Relaxed crystal structures

Ti2OSe2 (P4/mmm), relaxed in r2SCAN+rVV10:
{"group": "P4/mmm", "cell": {"a": 3.44, "c": 9.216}, "sites": [["Ti", "2g", 0, 0, 0.1946], ["O", "1a", 0, 0, 0], ["Se", "2h", 0.5, 0.5, 0.2927]]}

Ti2OSe2 (I4/mmm), relaxed in r2SCAN+rVV10:
{"group": "I4/mmm", "cell": {"a": 4, "c": 11.974}, "sites": [["Ti", "4c", 0, 0.5, 0], ["O", "2b", 0, 0, 0.5], ["Se", "4e", 0, 0, 0.145]]}

Ti2OSe2 (P-3m1), relaxed in r2SCAN+rVV10:
{"group": "P-3m1", "cell": {"a": 3.536, "c": 15.696}, "sites": [["Ti", "2d", "1/3", "2/3", 0.0777], ["O", "2d", "1/3", "2/3", 0.9488], ["Se", "2c", 0, 0, 0.1976], ["Ti", "2d", "1/3", "2/3", 0.6941], ["Se", "2d", "1/3", "2/3", 0.3989]]}

Ti2OSe2 (P-1), relaxed in r2SCAN+rVV10:
{"group": "P-1", "cell": {"a": 7.14, "b": 7.149, "c": 31.646, "alpha": 89.15, "beta": 89.2, "gamma": 60.59}, "sites": [["Ti", "2i", 0.0013, 0.2517, 0.301], ["Ti", "2i", 0.0046, 0.2518, 0.2029], ["Ti", "2i", 0.0157, 0.7643, 0.2024], ["Ti", "2i", 0.0172, 0.268, 0.6039], ["Ti", "2i", 0.0333, 0.2679, 0.3995], ["Ti", "2i", 0.0332, 0.756, 0.4986], ["Ti", "2i", 0.0639, 0.8142, 0.9638], ["Ti", "2i", 0.1862, 0.4359, 0.0361], ["Ti", "2i", 0.3138, 0.0641, 0.9639], ["Ti", "2i", 0.4361, 0.6858, 0.0362], ["Ti", "2i", 0.478, 0.2191, 0.6008], ["Ti", "2i", 0.4817, 0.2282, 0.397], ["Ti", "2i", 0.4836, 0.7364, 0.7977], ["Ti", "2i", 0.4859, 0.7145, 0.5008], ["Ti", "2i", 0.495, 0.2514, 0.6991], ["Ti", "2i", 0.4967, 0.2485, 0.7961], ["O", "2i", 0.06, 0.3094, 0.0671], ["O", "2i", 0.0631, 0.3133, 0.9845], ["O", "2i", 0.1869, 0.9368, 0.0155], ["O", "2i", 0.1901, 0.9406, 0.9328], ["O", "2i", 0.3099, 0.5594, 0.0672], ["O", "2i", 0.3131, 0.5632, 0.9845], ["O", "2i", 0.4369, 0.1867, 0.0155], ["O", "2i", 0.4401, 0.1906, 0.9329], ["Se", "2i", 0.157, 0.4108, 0.7472], ["Se", "2i", 0.1624, 0.9142, 0.7467], ["Se", "2i", 0.1633, 0.4153, 0.5468], ["Se", "2i", 0.1662, 0.9167, 0.5549], ["Se", "2i", 0.1724, 0.9191, 0.3534], ["Se", "2i", 0.1778, 0.4264, 0.1586], ["Se", "2i", 0.1777, 0.4262, 0.3451], ["Se", "2i", 0.1801, 0.9273, 0.1546], ["Se", "2i", 0.3209, 0.5716, 0.8454], ["Se", "2i", 0.3223, 0.074, 0.8412], ["Se", "2i", 0.3231, 0.0721, 0.6553], ["Se", "2i", 0.3272, 0.5794, 0.6454], ["Se", "2i", 0.3357, 0.0841, 0.4555], ["Se", "2i", 0.3363, 0.5836, 0.4424], ["Se", "2i", 0.3369, 0.5842, 0.2535], ["Se", "2i", 0.3418, 0.0898, 0.253]]}

Ti2OSe2 (P63/m), relaxed in r2SCAN+rVV10:
{"group": "P6_3/m", "cell": {"a": 13.46, "c": 3.42}, "sites": [["Ti", "6h", 0.5987, 0.0327, 0.25], ["Ti", "6h", 0.6326, 0.868, 0.75], ["O", "6h", 0.5345, 0.9354, 0.75], ["Se", "6h", 0.7085, 0.2046, 0.75], ["Se", "6h", 0.7731, 0.0023, 0.25]]}

Ti2OSe2 (Pnma), relaxed in r2SCAN+rVV10:
{"group": "Pnma", "cell": {"a": 7.901, "b": 3.406, "c": 12.457}, "sites": [["Ti", "4c", 0.0979, 0.25, 0.0753], ["Ti", "4c", 0.8846, 0.75, 0.2422], ["O", "4c", 0.9483, 0.75, 0.086], ["Se", "4c", 0.3346, 0.75, 0.0552], ["Se", "4c", 0.1317, 0.25, 0.284]]}

Ti2OSe2 (P21/m), relaxed in r2SCAN+rVV10:
{"group": "P2_1/m", "cell": {"a": 6.453, "b": 3.404, "c": 8.477, "beta": 103.41}, "sites": [["Ti", "2e", 0.1363, 0.25, 0.1265], ["Ti", "2e", 0.2974, 0.25, 0.4999], ["O", "2e", 0.1618, 0.75, 0.0231], ["Se", "2e", 0.0218, 0.75, 0.3349], ["Se", "2e", 0.5234, 0.25, 0.2905]]}

Ti2OSe2 (I4/mmm), relaxed in HSE06+D3:
{"group": "I4/mmm", "cell": {"a": 3.985, "c": 11.17}, "sites": [["Ti", "4c", 0, 0.5, 0], ["O", "2b", 0, 0, 0.5], ["Se", "4e", 0, 0, 0.1531]]}

Ti2OSe2 (P63/m), relaxed in HSE06+D3:
{"group": "P6_3/m", "cell": {"a": 13.291, "c": 3.379}, "sites": [["Ti", "6h", 0.6058, 0.0362, 0.25], ["Ti", "6h", 0.6344, 0.8735, 0.75], ["O", "6h", 0.5351, 0.9394, 0.75], ["Se", "6h", 0.7136, 0.2099, 0.75], ["Se", "6h", 0.7796, 0.0038, 0.25]]}
